K2CdGeS4 (I-42m)

This crystal was built from K2CdGeSe4 (I-42m; itself a constructed crystal) by replacing Se by S.

VASP relaxed the cell in HSE06, with PBE PAW potentials (S, K_sv, Ge_d, Cd), a 500 eV cutoff, Gaussian smearing of 0.02 eV, 25% exact exchange screened at 0.2 1/Å, and energies, forces and stresses corrected to twice the k-points along each axis by r2SCAN's change. A copy was also relaxed with r2SCAN (VASP) and the machine-learned potential PET-OMat-S.

Computing times, on virtual CPUs of a shared Intel Xeon server
Method | k-points | One run
HSE06 (VASP) | 3×3×3 | not given
r2SCAN (VASP) | 5×5×5 | not given
SCAN (GPAW) | 5×5×5 | 6.2 min on 2 CPUs
mTASK (VASP) | 5×5×5 | not given
B3LYP (VASP) | 3×3×3 | not given
PET-OMat-S | n/a | under 1 s on 1 CPU
One run is the wall time to compute the 8-atom cell from scratch, at fixed geometry with those k-points, plus any analysis of its bands, orbitals and charges, which differs between methods. Semilocal runs correct the energies, forces and stresses of HSE06 (VASP) for a coarse k-mesh, and a single run's time leaves them out.

The formation energy's elemental references include the S8 molecule. The HSE06 k-mesh is coarse, which can put its gap about 0.05 eV off.

data_K2CdGeS4
_symmetry_space_group_name_H-M 'I-42m'
_symmetry_Int_Tables_number 121
_cell_length_a 7.801
_cell_length_b 7.801
_cell_length_c 6.621
_cell_angle_alpha 90
_cell_angle_beta 90
_cell_angle_gamma 90
loop_
_atom_site_label
_atom_site_fract_x
_atom_site_fract_y
_atom_site_fract_z
K1 0 0.5 0
Ge1 0 0 0.5
S1 0.3422 0.3422 0.2111
Cd1 0 0 0

Ge has 4 S at 2.23 Å.

At 0 K, PET-OMat-S finds no imaginary vibration in a supercell of 64 atoms.

Property | HSE06 | r2SCAN | PET-OMat-S
Band gap (eV) | 3.82 | 3.05 | n/a
Formation energy (eV/atom) | −0.931 | −1.026 | −0.853
Volume per atom (Å³) | 25.19 | 24.66 | 25.80
Bulk modulus (GPa) | n/a | n/a | 24
Harmonic-mean electron mass (m_e) | 0.304 | 0.577 | n/a
Harmonic-mean hole mass (m_e) | n/a | 0.96 | n/a

In HSE06 the valence edge is mainly S p.